Relaxed structures from a DFT study of Si(OEt)4 adsorbed on hydroxylated monoclinic ZrO2(-111), with 4.5 bridging OH per nm²

They can include metastable forms and reference structures, such as a clean host or a free molecule. Learned potentials proposed many of the starting structures, and made any amorphous part.

A slab (C8H32O82SiZr36), relaxed in r2SCAN+rVV10 with the first 45 atoms held:
159
Lattice="11.9703 0 0 -4.9808 11.1149 0 0 0 34" pbc="T T F"
H 0.136 2.003 5.001
H 6.455 5.707 5.001
H 0.808 9.414 5
H 7.439 2.711 5.131
H 1.79 6.416 5.131
H -3.862 10.115 5.135
O -0.314 2.757 5.399
O 6.005 6.461 5.4
O 0.357 10.167 5.4
O 7.946 3.331 5.665
O 2.297 7.037 5.664
O -3.355 10.739 5.665
O 10.665 0.424 6.316
O 5.014 4.129 6.315
O -0.636 7.834 6.316
O 4.149 0.677 6.63
O 8.146 0.699 6.563
Zr 9.684 2.355 6.648
O -1.501 4.382 6.631
O 2.496 4.404 6.561
Zr 4.033 6.059 6.648
O -3.155 8.109 6.562
O 4.819 8.087 6.63
Zr -1.617 9.764 6.647
Zr 3.741 2.632 7.046
Zr -1.91 6.337 7.046
Zr 4.411 10.042 7.046
Zr 6.226 0.108 7.101
Zr 0.575 3.813 7.1
Zr 6.894 7.518 7.101
O 1.75 2.014 7.175
O 8.07 5.719 7.178
O 2.42 9.424 7.178
Zr 0.501 0.4 7.405
Zr 6.821 4.106 7.405
Zr 1.17 7.811 7.405
O 5.89 2.14 7.743
O 0.24 5.845 7.743
O 6.559 9.55 7.743
O -0.659 2.231 8.026
O 5.661 5.936 8.027
O 0.011 9.641 8.027
O 8.57 3.07 8.241
O 2.919 6.775 8.241
O -2.731 10.48 8.24
O 3.812 3.056 8.96
O -1.854 6.726 8.991
O 4.469 10.436 8.994
O 6.692 0.193 9.312
O 1.021 3.909 9.299
O 7.354 7.597 9.332
O 0.235 0.31 9.541
O 6.569 4.019 9.549
O 0.923 7.745 9.544
Zr 5.57 2.026 9.834
Zr -0.097 5.748 9.838
Zr 6.215 9.445 9.868
O 4.24 0.457 9.955
O -1.405 4.177 10.03
O 4.915 7.869 10.002
Zr -0.282 2.338 10.144
Zr 6.057 6.029 10.2
Zr 0.384 9.764 10.157
Zr -2.678 10.962 10.239
Zr 8.613 3.567 10.301
Zr 2.977 7.277 10.252
O 9.758 1.739 10.446
O -1.556 9.136 10.435
Zr 2.762 3.874 10.533
O 4.104 5.434 10.459
Zr 8.45 0.171 10.607
Zr -2.892 7.555 10.602
O 1.773 1.882 10.834
O 8.128 5.577 10.922
O 2.453 9.319 10.908
O 7.308 1.97 11.095
O 1.649 5.722 11.089
O -3.995 9.405 11.114
O 4.415 2.776 11.373
O -1.092 6.61 11.446
O 5.204 10.293 11.472
O -0.191 2.841 12.184
O 6.137 6.636 12.194
O 0.46 10.319 12.182
O 3.341 7.383 12.379
O -2.304 11.082 12.371
O 9.052 3.623 12.472
O 2.458 3.794 12.654
O 6.469 3.921 12.696
O -3.196 7.469 12.721
O 8.196 0.178 12.762
Zr 1.568 1.78 12.973
Zr 2.185 9.245 13.018
Zr 7.81 5.449 13.132
O 0.247 0.22 13.202
Zr 7.641 2.185 13.34
Zr 4.567 3.318 13.264
Zr 2.173 5.835 13.291
O 0.956 7.651 13.285
Zr -3.551 9.512 13.301
Zr -1.05 7.037 13.366
Zr 5.281 10.708 13.469
Zr -1.168 3.7 13.74
Zr 4.989 7.306 13.741
O 5.772 1.596 13.783
O 0.246 5.256 13.831
O 4.206 5.255 13.792
O -1.456 8.985 13.801
O 6.482 8.954 13.804
Zr -0.698 10.997 13.763
O 3.322 1.793 14.091
O -2.248 5.503 14.108
O 3.979 9.188 14.071
O 9.803 1.7 14.206
O 0.543 2.582 14.696
O 1.095 10.112 14.738
O 7.636 3.872 14.768
O 6.646 6.367 14.779
O 3.004 6.864 15.034
O -2.705 10.598 15
H 1.668 10.794 15.117
H 1.071 3.104 15.306
H 6.496 5.597 15.342
H 1.786 0.228 15.368
H 8.343 3.895 15.42
H 2.526 7.618 15.401
O 7.953 1.353 15.739
O 10.39 0.008 15.754
Si 9.63 1.555 15.931
O 10.136 3.262 15.894
H 6.064 1.922 16.22
H 7.134 8.997 16.19
H 0.002 5.235 16.281
H 4.683 9.279 16.263
H 9.53 5.082 16.615
C 5.322 10.042 16.715
C 6.977 1.662 16.76
C -1.804 4.253 16.943
C 6.676 9.466 17.058
C -0.4 4.764 17.18
H 1.417 10.729 17.179
H 7.308 2.545 17.312
H 7.36 10.221 17.447
H 0.273 3.957 17.479
O 9.636 1.539 17.617
H 4.812 10.418 17.599
C 6.737 0.507 17.707
H 9.731 3.813 17.839
H 6.547 8.698 17.826
H -0.362 0.981 17.939
H -0.409 5.51 17.978
H 7.643 0.27 18.263
H 5.957 0.787 18.42
C 10.788 1.509 18.439
H -0.829 2.529 18.629
H 5.191 10.924 19.636
C 10.462 0.853 19.765
H 9.638 1.379 20.251
H 11.33 0.886 20.427

A slab (C8H32O82SiZr36), relaxed in r2SCAN+rVV10 with the first 45 atoms held:
159
Lattice="11.9703 0 0 -4.9808 11.1149 0 0 0 34" pbc="T T F"
H 0.136 2.003 5.001
H 6.455 5.707 5.001
H 0.808 9.414 5
H 7.439 2.711 5.131
H 1.79 6.416 5.131
H -3.862 10.115 5.135
O -0.314 2.757 5.399
O 6.005 6.461 5.4
O 0.357 10.167 5.4
O 7.946 3.331 5.665
O 2.297 7.037 5.664
O -3.355 10.739 5.665
O 10.665 0.424 6.316
O 5.014 4.129 6.315
O -0.636 7.834 6.316
O 4.149 0.677 6.63
O 8.146 0.699 6.563
Zr 9.684 2.355 6.648
O -1.501 4.382 6.631
O 2.496 4.404 6.561
Zr 4.033 6.059 6.648
O -3.155 8.109 6.562
O 4.819 8.087 6.63
Zr -1.617 9.764 6.647
Zr 3.741 2.632 7.046
Zr -1.91 6.337 7.046
Zr 4.411 10.042 7.046
Zr 6.226 0.108 7.101
Zr 0.575 3.813 7.1
Zr 6.894 7.518 7.101
O 1.75 2.014 7.175
O 8.07 5.719 7.178
O 2.42 9.424 7.178
Zr 0.501 0.4 7.405
Zr 6.821 4.106 7.405
Zr 1.17 7.811 7.405
O 5.89 2.14 7.743
O 0.24 5.845 7.743
O 6.559 9.55 7.743
O -0.659 2.231 8.026
O 5.661 5.936 8.027
O 0.011 9.641 8.027
O 8.57 3.07 8.241
O 2.919 6.775 8.241
O -2.731 10.48 8.24
O 3.799 3.026 8.994
O -1.838 6.761 8.96
O 4.466 10.431 8.992
O 6.685 0.187 9.333
O 1.042 3.898 9.312
O 7.34 7.614 9.299
O 0.254 0.335 9.543
O 6.555 4.015 9.541
O 0.918 7.724 9.549
Zr -0.08 5.731 9.834
Zr 6.223 9.453 9.838
Zr 5.546 2.036 9.867
O 4.246 0.459 10.002
O -1.41 4.162 9.955
O 4.915 7.882 10.03
Zr 6.038 6.043 10.145
Zr -0.285 2.354 10.157
Zr 8.622 3.553 10.24
Zr 0.407 9.734 10.2
Zr 2.962 7.272 10.301
Zr -2.673 10.983 10.252
O 9.745 1.726 10.434
O 4.108 5.444 10.445
Zr -2.888 7.58 10.533
O -1.546 9.139 10.459
Zr 8.409 0.145 10.603
Zr 2.8 3.876 10.607
O 8.092 5.588 10.835
O 1.783 1.909 10.908
O 2.478 9.281 10.922
O 7.305 1.996 11.116
O 1.657 5.674 11.095
O -4.001 9.428 11.089
O -1.236 6.482 11.372
O 5.228 10.315 11.446
O 4.536 2.884 11.473
O -0.21 2.908 12.181
O 6.128 6.544 12.186
O 0.486 10.34 12.194
O 8.996 3.673 12.371
O -2.309 11.088 12.378
O 3.402 7.328 12.473
O 8.105 0.058 12.721
O -3.192 7.499 12.653
O 0.819 7.626 12.697
O 2.547 3.883 12.763
Zr 1.516 1.834 13.018
Zr 7.888 5.486 12.973
Zr 2.161 9.154 13.131
O 6.568 3.925 13.208
O 0.287 0.241 13.286
Zr 7.751 2.103 13.301
Zr 1.99 5.89 13.34
Zr -1.084 7.023 13.263
Zr -3.477 9.54 13.291
Zr 5.27 10.741 13.365
Zr 4.611 3.297 13.47
Zr 5.152 7.404 13.743
Zr -0.661 11.01 13.741
O 5.813 1.543 13.802
O 9.845 1.574 13.799
Zr -1.368 3.588 13.763
O 0.12 5.301 13.78
O -1.444 8.96 13.792
O 6.566 8.961 13.827
O 3.309 1.777 14.073
O -2.328 5.499 14.091
O 4.072 9.208 14.11
O 4.152 5.406 14.209
O 0.425 2.702 14.737
O 6.866 6.291 14.697
O 1.987 7.578 14.767
O 0.996 10.071 14.779
O 8.603 3.188 15
O -2.647 10.568 15.034
H 1 3.384 15.116
H 7.395 6.816 15.303
H 0.845 9.301 15.341
H 1.857 0.207 15.4
H 8.117 3.936 15.367
H 2.69 7.6 15.423
O 2.295 5.062 15.733
O 4.727 3.711 15.755
Si 3.972 5.259 15.931
O 4.496 6.965 15.904
H 6.444 1.562 16.176
H 0.409 5.646 16.209
H 6.235 9.028 16.235
H 4.009 1.871 16.291
H 3.801 8.755 16.624
C 4.655 2.637 16.725
C 1.317 5.378 16.752
C 4.49 7.967 16.944
C 6.022 2.073 17.039
H 0.707 3.337 17.167
C 5.861 8.571 17.154
H 1.654 6.256 17.307
H 6.719 2.853 17.35
H 6.588 7.827 17.488
H 4.162 3.019 17.617
O 3.966 5.242 17.617
C 1.063 4.222 17.696
H 5.932 1.35 17.853
H 4.102 7.512 17.852
H 5.801 9.348 17.919
H 5.853 5.988 18.055
H 1.968 3.97 18.246
H 0.292 4.514 18.413
C 5.112 5.279 18.444
H 5.601 4.299 18.456
C 4.707 5.653 19.854
H 4.248 6.643 19.885
H 3.983 4.934 20.24
H 5.577 5.657 20.513

A slab (C8H32O82SiZr36), relaxed in r2SCAN+rVV10 with the first 45 atoms held:
159
Lattice="11.9703 0 0 -4.9808 11.1149 0 0 0 34" pbc="T T F"
H 0.136 2.003 5.001
H 6.455 5.707 5.001
H 0.808 9.414 5
H 7.439 2.711 5.131
H 1.79 6.416 5.131
H -3.862 10.115 5.135
O -0.314 2.757 5.399
O 6.005 6.461 5.4
O 0.357 10.167 5.4
O 7.946 3.331 5.665
O 2.297 7.037 5.664
O -3.355 10.739 5.665
O 10.665 0.424 6.316
O 5.014 4.129 6.315
O -0.636 7.834 6.316
O 4.149 0.677 6.63
O 8.146 0.699 6.563
Zr 9.684 2.355 6.648
O -1.501 4.382 6.631
O 2.496 4.404 6.561
Zr 4.033 6.059 6.648
O -3.155 8.109 6.562
O 4.819 8.087 6.63
Zr -1.617 9.764 6.647
Zr 3.741 2.632 7.046
Zr -1.91 6.337 7.046
Zr 4.411 10.042 7.046
Zr 6.226 0.108 7.101
Zr 0.575 3.813 7.1
Zr 6.894 7.518 7.101
O 1.75 2.014 7.175
O 8.07 5.719 7.178
O 2.42 9.424 7.178
Zr 0.501 0.4 7.405
Zr 6.821 4.106 7.405
Zr 1.17 7.811 7.405
O 5.89 2.14 7.743
O 0.24 5.845 7.743
O 6.559 9.55 7.743
O -0.659 2.231 8.026
O 5.661 5.936 8.027
O 0.011 9.641 8.027
O 8.57 3.07 8.241
O 2.919 6.775 8.241
O -2.731 10.48 8.24
O 3.812 3.055 8.961
O -1.854 6.727 8.991
O 4.47 10.434 8.995
O 6.692 0.194 9.313
O 1.022 3.909 9.299
O 7.354 7.6 9.333
O 0.235 0.309 9.541
O 6.568 4.02 9.55
O 0.922 7.743 9.544
Zr 5.569 2.027 9.834
Zr -0.096 5.748 9.838
Zr 6.215 9.446 9.869
O 4.239 0.457 9.955
O -1.405 4.176 10.024
O 4.915 7.87 10.003
Zr -0.284 2.338 10.143
Zr 6.056 6.031 10.201
Zr 0.385 9.762 10.156
Zr -2.678 10.962 10.24
Zr 8.613 3.57 10.298
Zr 2.976 7.277 10.253
O 9.757 1.738 10.443
O -1.556 9.136 10.434
Zr 2.762 3.875 10.535
O 4.104 5.433 10.46
Zr 8.449 0.17 10.605
Zr -2.892 7.555 10.604
O 1.77 1.882 10.834
O 8.125 5.58 10.918
O 2.454 9.316 10.902
O 7.307 1.972 11.096
O 1.649 5.721 11.091
O -3.997 9.406 11.121
O 4.415 2.775 11.375
O -1.095 6.605 11.447
O 5.209 10.296 11.478
O -0.198 2.838 12.186
O 6.135 6.641 12.197
O 0.46 10.318 12.179
O 3.346 7.384 12.381
O -2.307 11.081 12.373
O 9.056 3.631 12.455
O 2.455 3.793 12.654
O 6.468 3.922 12.707
O -3.197 7.47 12.721
O 8.184 0.166 12.752
Zr 1.566 1.78 12.97
Zr 2.192 9.241 13.016
Zr 7.815 5.451 13.128
O 0.245 0.223 13.217
Zr 7.641 2.184 13.33
Zr 4.565 3.317 13.268
Zr 2.169 5.834 13.296
O 0.957 7.644 13.271
Zr -3.55 9.513 13.303
Zr -1.046 7.035 13.367
Zr 5.269 10.711 13.474
Zr -1.178 3.694 13.74
Zr 4.989 7.306 13.748
O 5.773 1.601 13.805
O 0.247 5.251 13.85
O 4.204 5.252 13.797
O -1.457 8.982 13.799
O 6.487 8.964 13.829
Zr -0.691 10.995 13.761
O 3.319 1.791 14.089
O -2.244 5.504 14.105
O 3.982 9.192 14.081
O 9.711 1.71 14.203
O 0.544 2.582 14.694
O 1.101 10.085 14.726
O 7.689 3.881 14.755
O 6.65 6.36 14.778
O 3.011 6.871 15.031
O -2.674 10.608 15.008
H 1.663 10.745 15.157
H 1.082 3.115 15.286
H 6.505 5.595 15.347
H 1.865 0.278 15.355
H 8.402 3.939 15.402
H 2.549 7.632 15.401
O 10.467 0.102 15.728
O 7.928 1.361 15.812
O 10.176 3.24 15.896
Si 9.625 1.579 15.956
H 7.175 10.168 16.187
H 6.447 2.696 16.282
H 5.43 8.492 16.315
H 5.227 0.622 16.527
H -0.554 4.749 16.48
C 6.244 10.45 16.681
C 6.98 1.88 16.771
H 9.087 5.553 16.785
C -1.301 4.098 16.948
C 5.505 9.21 17.13
C 5.994 0.844 17.269
C 9.556 4.925 17.546
H 4.497 9.441 17.475
H 1.497 11.02 17.544
H 6.493 11.103 17.517
O 9.772 1.646 17.635
H 7.537 2.307 17.605
H -0.813 3.48 17.699
H 6.054 8.73 17.944
H 8.802 4.278 17.998
H 5.485 1.235 18.153
H 8.415 0.236 18.324
H -2.015 5.578 18.325
C 9.281 0.815 18.663
H 10.047 0.088 18.956
H 8.104 2.347 19.654
C 8.917 1.652 19.874
H 9.781 2.234 20.2
H 8.603 1.009 20.698

A slab (C8H32O82SiZr36), relaxed in r2SCAN+rVV10 with the first 45 atoms held:
159
Lattice="11.9703 0 0 -4.9808 11.1149 0 0 0 34" pbc="T T F"
H 0.136 2.003 5.001
H 6.455 5.707 5.001
H 0.808 9.414 5
H 7.439 2.711 5.131
H 1.79 6.416 5.131
H -3.862 10.115 5.135
O -0.314 2.757 5.399
O 6.005 6.461 5.4
O 0.357 10.167 5.4
O 7.946 3.331 5.665
O 2.297 7.037 5.664
O -3.355 10.739 5.665
O 10.665 0.424 6.316
O 5.014 4.129 6.315
O -0.636 7.834 6.316
O 4.149 0.677 6.63
O 8.146 0.699 6.563
Zr 9.684 2.355 6.648
O -1.501 4.382 6.631
O 2.496 4.404 6.561
Zr 4.033 6.059 6.648
O -3.155 8.109 6.562
O 4.819 8.087 6.63
Zr -1.617 9.764 6.647
Zr 3.741 2.632 7.046
Zr -1.91 6.337 7.046
Zr 4.411 10.042 7.046
Zr 6.226 0.108 7.101
Zr 0.575 3.813 7.1
Zr 6.894 7.518 7.101
O 1.75 2.014 7.175
O 8.07 5.719 7.178
O 2.42 9.424 7.178
Zr 0.501 0.4 7.405
Zr 6.821 4.106 7.405
Zr 1.17 7.811 7.405
O 5.89 2.14 7.743
O 0.24 5.845 7.743
O 6.559 9.55 7.743
O -0.659 2.231 8.026
O 5.661 5.936 8.027
O 0.011 9.641 8.027
O 8.57 3.07 8.241
O 2.919 6.775 8.241
O -2.731 10.48 8.24
O 3.795 2.996 8.991
O -1.851 6.715 8.972
O 4.46 10.401 9.003
O 6.686 0.188 9.344
O 1.03 3.873 9.304
O 7.336 7.621 9.308
O 0.253 0.315 9.545
O 6.554 4.006 9.538
O 0.916 7.733 9.543
Zr -0.086 5.731 9.843
Zr 5.563 2.034 9.86
Zr 6.198 9.453 9.862
O 4.256 0.468 10.07
O -1.394 4.171 10.054
Zr 6.044 6.033 10.136
O 4.91 7.872 10.07
Zr -0.277 2.323 10.168
Zr 8.623 3.541 10.242
Zr 0.404 9.744 10.194
Zr 2.957 7.237 10.284
Zr -2.667 10.977 10.269
O 9.732 1.72 10.38
O 4.095 5.425 10.418
O -1.574 9.162 10.407
Zr -2.872 7.577 10.529
Zr 8.442 0.146 10.629
Zr 2.769 3.862 10.577
O 8.115 5.573 10.818
O 1.792 1.864 10.914
O 2.475 9.252 10.909
O 7.307 1.989 11.125
O 1.633 5.684 11.06
O -4.001 9.42 11.115
O -1.083 6.702 11.399
O 4.543 2.92 11.45
O 5.26 10.352 11.491
O -0.257 2.696 12.192
O 6.111 6.492 12.153
O 0.426 10.114 12.225
O 8.981 3.653 12.376
O 3.244 7.267 12.498
O -2.354 11.062 12.505
O -3.213 7.436 12.607
O 8.083 0.033 12.716
O 2.458 3.779 12.677
Zr 7.87 5.453 12.97
Zr 1.488 1.767 13.065
Zr 2.165 9.138 13.056
O 6.563 3.894 13.229
Zr -3.577 9.436 13.231
Zr 7.744 2.082 13.323
Zr 4.561 3.333 13.395
Zr 2.013 5.705 13.406
Zr -1.112 7.008 13.351
O 0.315 0.137 13.549
O -0.009 5.153 13.476
O 0.901 7.548 13.535
Zr 5.229 10.658 13.498
Zr -1.371 3.569 13.739
Zr 5.074 7.227 13.719
O 6.461 8.834 13.703
O 9.814 1.52 13.801
O 5.787 1.559 13.784
Zr -0.605 11.059 13.878
O 4.138 5.327 14.012
O -1.702 8.973 13.992
O 3.283 1.835 14.126
O -2.358 5.518 14.125
O 3.966 9.077 14.079
O 0.407 2.767 14.744
O 6.834 6.203 14.664
O 1.189 10.077 14.687
O 8.63 3.178 15.013
H 0.97 3.463 15.125
H 7.329 6.825 15.212
H 8.17 3.945 15.376
O 1.863 5.405 15.433
H 1.087 9.85 15.613
H 0.985 5.595 15.777
O 5.729 10.499 15.9
O -1.078 10.938 15.855
H 10.573 1.41 16.023
O 7.799 8.716 16.026
O 5.271 7.822 16.059
H 1.045 0.726 16.202
H 3.606 0.678 16.181
H -2.4 6.705 16.163
H 3.236 7.5 16.152
H 4.376 5.355 16.547
Si 6.263 9.064 16.496
H -2.238 9.21 16.487
C 10.92 0.616 16.677
C 4.091 7.452 16.832
C -3.037 8.619 16.936
C 0.394 0.814 17.071
C -2.639 7.174 17.12
C 4.261 6.056 17.373
H 0.513 1.824 17.466
H 10.269 0.554 17.55
H 8.534 6.581 17.579
H 3.942 8.196 17.618
H 0.708 0.107 17.839
H -1.76 7.116 17.766
H 3.364 5.77 17.924
H -3.308 9.081 17.889
H 5.127 5.99 18.034
O 6.16 9.256 18.106
H 7.02 7.511 18.84
C 6.377 8.333 19.169
H 5.413 7.901 19.454
H -4.002 9.47 20.082
C 6.993 9.058 20.344
H 6.348 9.879 20.66
H 7.121 8.373 21.183

The free adsorbate (C8H20O4Si), relaxed in r2SCAN+rVV10:
33
C8H20O4Si
Si 0.037 0.222 -0.444
C 1.49 -3.404 -0.959
C 0.388 -2.406 -0.696
O 0.92 -1.088 -0.814
H 2.296 -3.285 -0.233
H 1.904 -3.257 -1.957
H 1.105 -4.423 -0.887
H -0.029 -2.552 0.31
H -0.43 -2.531 -1.414
C 1.168 -0.812 2.659
C 0.612 0.508 2.168
O -0.359 0.313 1.139
H 1.865 -0.646 3.483
H 0.362 -1.456 3.014
H 1.7 -1.326 1.858
H 0.107 1.038 2.98
H 1.421 1.151 1.801
C 1.665 3.723 -1.244
C 0.551 2.807 -0.794
O 1 1.456 -0.878
H 2.543 3.595 -0.611
H 1.948 3.496 -2.272
H 1.345 4.765 -1.191
H 0.259 3.038 0.239
H -0.335 2.938 -1.427
C -3.28 -0.879 -0.22
C -2.675 0.422 -0.699
O -1.374 0.211 -1.244
H -2.686 -1.296 0.595
H -4.296 -0.715 0.144
H -3.318 -1.604 -1.034
H -3.28 0.858 -1.497
H -2.624 1.143 0.123
